Relaxed structures: Pnma TiSi(110) on Pm-3m Ti3InN(110)

2 cells of TiSi(110) on 3 of Ti3InN(110), with [1-10] along [1-11]; the film is strained by +2.6% and −2.8% in the plane and +0.1% along its normal. The learned potential PET-MAD placed the film on the substrate, for up to three pairs of terminations. DFT then relaxed up to 6 Å on each side of the interface, with the rest of the substrate held and the rest of the film rigid, and the same atoms of each slab alone.

The interface (12 In, 12 N, 32 Si and 68 Ti atoms), relaxed in r2SCAN+rVV10:
124
Lattice="4.1785 5.9093 0 -8.3571 5.9093 0 0 0 38.4" pbc="T T F"
Ti -0.002 2.954 7.556
Ti -4.181 8.863 7.556
Ti -0.002 8.863 7.556
In 0 0.007 7.691
In -4.178 5.917 7.691
In 0 5.917 7.691
N -2.079 2.957 7.801
N -6.258 8.866 7.801
N -2.079 8.866 7.801
Ti -6.267 4.491 9.026
Ti -2.089 4.491 9.026
Ti 2.09 4.491 9.026
Ti -6.27 7.334 9.025
Ti -2.092 7.334 9.025
Ti 2.087 7.334 9.025
Ti -4.186 5.906 10.547
Ti -0.007 5.906 10.547
Ti 4.171 5.906 10.547
In -4.177 2.955 10.573
In 0.002 2.955 10.573
N -6.274 5.912 10.563
N -2.095 5.912 10.563
N 2.083 5.912 10.563
In -4.177 8.865 10.573
Ti -6.267 4.443 12.04
Ti -2.089 4.443 12.04
Ti 2.09 4.443 12.04
Ti -6.266 7.375 12.045
Ti -2.087 7.375 12.045
Ti 2.091 7.375 12.045
N -2.083 2.977 13.543
Ti -0.002 2.969 13.476
N 2.091 2.961 13.508
In -4.167 5.913 13.545
In -0.009 5.916 13.517
In 4.173 5.903 13.539
Ti 0.02 8.847 13.536
Ti -4.164 8.863 13.464
N -2.066 8.863 13.526
Ti -2.02 1.465 14.988
Ti 2.052 4.408 15.022
Ti -6.236 4.469 14.982
Ti -6.338 7.424 14.996
Ti -2.119 7.397 15.035
Ti -2.069 4.438 15.073
In -4.182 8.819 16.275
Ti -0.069 6.032 16.399
In -4.152 2.997 16.521
In 0.046 3.024 16.495
N 2.046 5.851 16.492
N -6.333 6.043 16.467
Ti -4.212 5.934 16.565
N -2.142 5.986 16.57
Ti -4.225 11.728 16.662
Ti -2.003 1.583 17.747
Ti -6.233 4.452 17.727
Ti -6.167 7.488 18.122
Ti -1.824 4.742 18.232
Ti -2.46 7.472 18.29
Ti 1.614 4.77 18.356
Si -4.341 9.656 18.669
Si -0.037 6.66 18.81
Si -4.446 5.817 19.226
Si -0.291 2.893 19.33
Ti -4.136 3.173 19.507
Ti 0.022 0.188 19.551
Ti 1.931 7.101 20.403
Ti -2.235 10.067 20.365
Ti -4.48 8.39 20.813
Ti -0.298 5.38 20.892
Si -1.928 7.67 20.924
Si 2.256 4.71 20.951
Si -2 3.628 21.126
Si -6.155 6.596 21.088
Ti -3.485 5.651 21.639
Ti 0.703 2.675 21.693
Ti 0.128 8.618 22.367
Ti -4.037 11.579 22.37
Si -1.482 1.777 22.698
Si -5.659 4.735 22.673
Si -1.203 6.574 22.927
Si -5.364 9.517 22.925
Ti 1.238 5.683 23.314
Ti -2.937 8.64 23.302
Ti -1.429 4.194 23.766
Ti -5.61 7.147 23.763
Si 1.008 3.303 24.194
Si -3.18 6.254 24.181
Si -7.028 5.203 24.55
Si -2.854 2.25 24.555
Ti -0.321 1.278 24.914
Ti -4.499 4.232 24.914
Ti -0.848 7.145 25.405
Ti -5.027 10.1 25.405
Si 1.707 6.193 25.811
Si -2.472 9.148 25.811
Si -2.177 5.122 26.077
Si -6.356 8.077 26.077
Ti 0.234 4.254 26.456
Ti -3.945 7.209 26.456
Ti -2.392 2.768 27.002
Ti -6.57 5.723 27.002
Si 0.054 1.873 27.387
Si -4.124 4.827 27.387
Si 0.306 6.772 27.625
Si -3.873 9.727 27.625
Ti 2.882 5.8 28.078
Ti -1.297 8.754 28.078
Ti -1.843 5.771 28.525
Ti -6.022 8.726 28.525
Si 0.679 4.811 28.89
Si -3.5 7.766 28.89
Si -3.147 3.814 29.46
Si -7.325 6.769 29.46
Ti -0.745 2.864 29.567
Ti -4.924 5.818 29.567
Ti 0.791 7.243 30.035
Ti -3.387 10.197 30.035
Si 3.221 6.407 30.669
Si -0.957 9.362 30.669
Ti 1.929 4.296 30.936
Si -0.569 5.186 30.883
Ti -2.249 7.251 30.936
Si -4.748 8.141 30.883

The strained slab of Pnma TiSi(110) alone (32 Si and 32 Ti atoms), relaxed in r2SCAN+rVV10:
64
Lattice="4.1785 5.9093 0 -8.3571 5.9093 0 0 0 25.6" pbc="T T F"
Si -0.521 3.359 7.041
Ti -3.014 4.24 6.99
Si -4.7 6.314 7.041
Ti -7.192 7.195 6.99
Si -0.101 8.029 7.272
Si -4.28 10.984 7.271
Ti 2.309 7.205 7.883
Ti -1.87 10.16 7.883
Ti -0.325 5.656 8.356
Ti -4.504 8.611 8.356
Si 2.078 4.717 8.471
Si -2.101 7.671 8.472
Si -1.758 3.712 9.043
Si -5.936 6.666 9.043
Ti 0.758 2.742 9.378
Ti -3.421 5.697 9.378
Ti 0.218 8.649 9.871
Ti -3.961 11.603 9.871
Si -1.412 1.761 10.317
Si -5.591 4.715 10.317
Si -1.152 6.655 10.548
Si -5.33 9.61 10.548
Ti 1.284 5.748 10.94
Ti -2.895 8.702 10.94
Ti -1.335 4.258 11.469
Ti -5.513 7.213 11.469
Si 1.077 3.375 11.848
Si -3.101 6.33 11.848
Si -2.812 2.313 12.158
Si -6.991 5.267 12.158
Ti -0.266 1.347 12.557
Ti -4.444 4.302 12.557
Ti -0.794 7.215 13.048
Ti -4.972 10.169 13.048
Si 1.761 6.262 13.455
Si -2.417 9.217 13.455
Si -2.123 5.191 13.721
Si -6.301 8.146 13.721
Ti 0.288 4.323 14.1
Ti -3.89 7.278 14.1
Ti -2.337 2.837 14.646
Ti -6.515 5.792 14.646
Si 0.109 1.942 15.031
Si -4.069 4.897 15.031
Si 0.361 6.841 15.269
Si -3.818 9.796 15.269
Ti 2.936 5.869 15.722
Ti -1.242 8.823 15.722
Ti -1.789 5.84 16.169
Ti -5.967 8.795 16.169
Si 0.733 4.88 16.534
Si -3.445 7.835 16.534
Si -3.092 3.883 17.104
Si -7.271 6.838 17.104
Ti -0.69 2.933 17.211
Ti -4.869 5.888 17.211
Ti 0.846 7.312 17.678
Ti -3.332 10.267 17.678
Si 3.276 6.476 18.313
Si -0.903 9.431 18.313
Si -0.514 5.255 18.527
Si -4.693 8.21 18.527
Ti 1.984 4.365 18.579
Ti -2.195 7.32 18.579

The interface (12 In, 12 N, 32 Si and 68 Ti atoms), relaxed in r2SCAN+rVV10:
124
Lattice="4.1785 5.9093 0 -8.3571 5.9093 0 0 0 38.4" pbc="T T F"
Ti -0.002 2.954 7.323
Ti -4.181 8.863 7.323
Ti -0.002 8.863 7.323
In 0 0.007 7.458
In -4.178 5.917 7.458
In 0 5.917 7.458
N -2.079 2.957 7.567
N -6.258 8.866 7.567
N -2.079 8.866 7.567
Ti -6.267 4.491 8.793
Ti -2.089 4.491 8.793
Ti 2.09 4.491 8.793
Ti -6.27 7.334 8.792
Ti -2.092 7.334 8.792
Ti 2.087 7.334 8.792
In -4.177 2.955 10.339
In 0.002 2.955 10.339
N -6.274 5.912 10.329
Ti -4.186 5.906 10.314
N -2.095 5.912 10.329
Ti -0.007 5.906 10.314
N 2.083 5.912 10.329
Ti 4.171 5.906 10.314
In -4.177 8.865 10.339
Ti -6.267 4.443 11.807
Ti -2.089 4.443 11.807
Ti 2.09 4.443 11.807
Ti -6.266 7.375 11.812
Ti -2.087 7.375 11.812
Ti 2.091 7.375 11.812
Ti -4.181 8.867 13.212
In 0.006 0.02 13.295
Ti -4.194 2.971 13.316
N -2.098 2.975 13.268
Ti 0.002 2.954 13.294
N 2.086 2.961 13.284
In -4.192 5.907 13.294
In -0.002 5.921 13.298
N -2.097 8.869 13.29
Ti 2.071 4.487 14.725
Ti -2.104 7.343 14.733
Ti -2.075 1.583 14.777
Ti -2.071 4.389 14.795
Ti -6.299 4.462 14.775
Ti -6.268 7.42 14.803
In -4.168 8.895 16.054
Ti -4.218 5.885 16.215
N 2.12 6.056 16.171
Ti 0.031 0.111 16.266
N -2.091 5.795 16.258
N -6.286 5.933 16.327
Ti 0.01 5.982 16.297
In -0.093 8.876 16.348
In 0.022 3.017 16.406
Ti 2.225 4.456 17.446
Ti -2.299 7.349 17.532
Ti -1.944 1.578 17.845
Ti -6.117 7.395 17.834
Ti -2.363 4.47 17.876
Ti -6.286 4.627 17.947
Si -3.847 8.926 18.699
Si 0.677 5.896 18.839
Ti -0.4 8.241 19.159
Ti 3.555 5.343 19.295
Ti 0.209 3.609 19.555
Ti -3.922 6.56 19.651
Si -1.478 5.864 19.88
Si -5.749 8.79 19.979
Si -1.11 1.699 20.322
Si -5.241 4.584 20.279
Ti -2.688 3.729 20.748
Ti -6.877 6.62 20.726
Ti -3.275 9.566 21.203
Ti 0.912 6.615 21.268
Si 3.492 5.699 21.73
Si -0.693 8.624 21.664
Si -0.447 4.604 21.878
Si -4.63 7.569 21.897
Ti 1.99 3.741 22.332
Ti -2.184 6.681 22.303
Ti -0.656 2.238 22.821
Ti -4.835 5.183 22.793
Si -2.402 4.321 23.222
Si -6.588 7.269 23.218
Si 2.054 6.2 23.526
Si -2.126 9.14 23.492
Ti 0.433 8.193 23.914
Ti -3.734 11.133 23.926
Ti -0.107 5.192 24.404
Ti -4.286 8.146 24.404
Si 2.444 4.234 24.809
Si -1.734 7.188 24.809
Si -1.439 3.163 25.092
Si -5.617 6.118 25.092
Ti 0.991 2.299 25.499
Ti -3.188 5.253 25.499
Ti 2.52 6.705 25.966
Ti -1.658 9.66 25.966
Si -3.419 2.896 26.373
Si -7.598 5.85 26.373
Si 1.043 4.796 26.651
Si -3.136 7.751 26.651
Ti -0.566 6.79 27.096
Ti -4.744 9.744 27.096
Ti -1.109 3.794 27.571
Ti -5.287 6.749 27.571
Si 1.418 2.857 27.935
Si -2.761 5.812 27.935
Si -2.446 1.761 28.225
Si -6.624 4.716 28.225
Ti -0.011 0.907 28.619
Ti -4.189 3.862 28.619
Ti 1.576 5.316 29.069
Ti -2.602 8.271 29.069
Si -0.142 7.378 29.699
Si -4.32 10.333 29.699
Si 0.203 3.43 30.011
Si -3.976 6.385 30.011
Ti -1.555 5.318 30.058
Ti -5.733 8.273 30.058
Ti -2.032 2.454 30.575
Ti -6.211 5.409 30.575
Si 0.347 1.376 31.157
Si -3.831 4.331 31.157

The strained slab of Pnma TiSi(110) alone (32 Si and 32 Ti atoms), relaxed in r2SCAN+rVV10:
64
Lattice="4.1785 5.9093 0 -8.3571 5.9093 0 0 0 25.6" pbc="T T F"
Si 0.572 6.187 6.574
Si -3.607 9.142 6.574
Ti 2.953 5.144 7.148
Ti -1.226 8.099 7.148
Ti 0.406 3.728 7.665
Si -1.423 5.654 7.704
Ti -3.773 6.683 7.665
Si -5.602 8.609 7.704
Si -1.083 1.73 8.043
Si -5.262 4.684 8.043
Ti -2.749 3.744 8.654
Ti -6.927 6.698 8.654
Ti 0.876 6.707 9.099
Ti -3.302 9.662 9.099
Si 3.442 5.759 9.505
Si -0.736 8.714 9.505
Si -0.481 4.694 9.792
Si -4.659 7.649 9.792
Ti 1.971 3.803 10.154
Ti -2.207 6.758 10.154
Ti -0.67 2.296 10.644
Ti -4.848 5.25 10.645
Si -2.425 4.384 11.094
Si -6.604 7.339 11.094
Si 2.041 6.257 11.355
Si -2.138 9.211 11.355
Ti 0.421 8.25 11.758
Ti -3.757 11.205 11.758
Ti -0.118 5.253 12.259
Ti -4.296 8.208 12.259
Si 2.434 4.295 12.664
Si -1.744 7.25 12.664
Si -1.449 3.225 12.947
Si -5.627 6.179 12.947
Ti 0.98 2.36 13.354
Ti -3.198 5.315 13.354
Ti 2.51 6.767 13.822
Ti -1.669 9.722 13.822
Si -3.429 2.957 14.228
Si -7.608 5.912 14.228
Si 1.032 4.858 14.506
Si -3.146 7.812 14.506
Ti -0.576 6.851 14.951
Ti -4.755 9.806 14.951
Ti -1.119 3.856 15.426
Ti -5.297 6.811 15.426
Si 1.408 2.919 15.79
Si -2.771 5.873 15.79
Si -2.456 1.823 16.08
Si -6.634 4.777 16.08
Ti -0.021 0.969 16.474
Ti -4.2 3.924 16.474
Ti 1.566 5.377 16.924
Ti -2.612 8.332 16.924
Si -0.152 7.44 17.554
Si -4.331 10.394 17.554
Si 0.192 3.492 17.866
Ti -1.565 5.38 17.913
Si -3.986 6.446 17.866
Ti -5.744 8.334 17.913
Ti -2.043 2.515 18.431
Ti -6.221 5.47 18.431
Si 0.337 1.438 19.012
Si -3.842 4.392 19.012

The interface (12 In, 12 N, 32 Si and 68 Ti atoms), relaxed in r2SCAN+rVV10:
124
Lattice="4.1785 5.9093 0 -8.3571 5.9093 0 0 0 38.4" pbc="T T F"
Ti -6.272 7.314 7.347
Ti -2.093 7.314 7.347
Ti 2.086 7.314 7.347
In -0.001 2.868 8.47
N -6.271 5.819 8.475
Ti -4.181 5.785 8.509
N -2.093 5.819 8.475
Ti -0.003 5.785 8.509
N 2.086 5.819 8.475
In -4.18 8.777 8.47
In -0.001 8.777 8.47
Ti -4.181 11.694 8.509
Ti -2.092 4.335 9.833
Ti 2.087 4.335 9.833
Ti -2.092 10.244 9.833
Ti -6.267 7.332 10.023
Ti -2.088 7.332 10.023
Ti 2.09 7.332 10.023
Ti -0.004 2.927 11.421
N -2.093 2.97 11.425
N 2.086 2.97 11.425
In -4.179 5.87 11.428
In -0.001 5.87 11.428
Ti -4.183 8.836 11.421
Ti -0.004 8.836 11.421
N -2.093 8.879 11.425
In -4.179 11.78 11.428
Ti -2.089 1.477 12.883
Ti -6.268 4.432 12.883
Ti -2.089 4.432 12.883
Ti 2.089 4.432 12.883
Ti -6.268 7.387 12.883
Ti -2.089 7.387 12.883
N -6.258 5.886 14.339
Ti -0.008 5.878 14.31
Ti -4.184 11.793 14.339
In -0.039 2.922 14.367
Ti -4.16 5.879 14.354
N -2.083 5.901 14.406
N 2.08 5.931 14.377
In -4.148 8.821 14.358
In 0.006 8.837 14.406
Ti 2.114 4.321 15.701
Ti -6.282 7.283 15.832
Ti -2.095 10.299 15.808
Ti -2.124 4.375 15.89
Ti -2.003 7.353 15.933
Ti 2.021 7.307 15.956
In -0.052 5.837 17.225
In -4.124 5.917 17.243
N -6.277 8.717 17.237
Ti -0.019 2.88 17.282
Ti -4.146 8.74 17.295
N -2.172 2.963 17.418
In -8.291 5.935 17.378
N -2.09 8.845 17.355
Ti -0.064 8.893 17.761
Ti 2.149 4.482 18.3
Ti -2.388 10.158 18.847
Ti 1.958 7.371 18.879
Ti -6.108 7.387 19.01
Ti -1.787 4.28 19.143
Si -4.336 5.06 19.631
Si -0.097 2.315 19.726
Si -0.436 6.411 19.818
Si -4.623 9.26 19.909
Ti -2.948 7.182 20.262
Ti 1.257 4.258 20.576
Ti 3.93 5.753 20.842
Ti -0.232 8.701 20.87
Si 1.492 6.633 21.26
Si -2.684 9.524 21.251
Si -2.916 4.732 21.488
Si -7.085 7.66 21.514
Ti -1.326 2.732 21.929
Ti -5.486 5.656 21.895
Ti -0.78 5.734 22.383
Ti -4.965 8.671 22.433
Si -3.331 6.684 22.79
Si 0.83 3.701 22.9
Si 0.553 7.756 23.124
Si -3.624 10.705 23.103
Ti 2.312 5.668 23.515
Ti -1.862 8.621 23.509
Ti 0.782 1.25 23.997
Ti -3.39 4.223 23.986
Si -1.637 2.141 24.4
Si -5.818 5.097 24.386
Si 2.253 3.188 24.718
Si -1.929 6.158 24.683
Ti -0.29 4.165 25.103
Ti -4.469 7.12 25.103
Ti 0.238 7.162 25.593
Ti -3.941 10.116 25.593
Si 1.861 5.16 26
Si -2.317 8.114 26
Si -2.612 3.276 26.266
Si -6.79 6.23 26.266
Ti -0.844 1.189 26.645
Ti -5.023 4.144 26.645
Ti 1.781 2.675 27.191
Ti -2.398 5.63 27.191
Si -0.665 3.57 27.576
Si -4.844 6.525 27.576
Si -0.917 7.535 27.814
Si -5.095 10.49 27.814
Ti 0.686 5.553 28.267
Ti -3.492 8.508 28.267
Ti -2.946 2.627 28.714
Ti -7.125 5.581 28.714
Si 2.889 6.541 29.079
Si -1.289 9.496 29.079
Si -1.642 4.584 29.649
Si -5.821 7.539 29.649
Ti 0.134 2.579 29.756
Ti -4.044 5.534 29.756
Ti 2.776 4.11 30.224
Ti -1.402 7.064 30.224
Si 0.347 4.945 30.858
Si -3.832 7.9 30.858
Si -0.042 0.257 31.072
Si -4.22 3.212 31.072
Ti 1.639 7.056 31.124
Ti -2.54 10.011 31.124
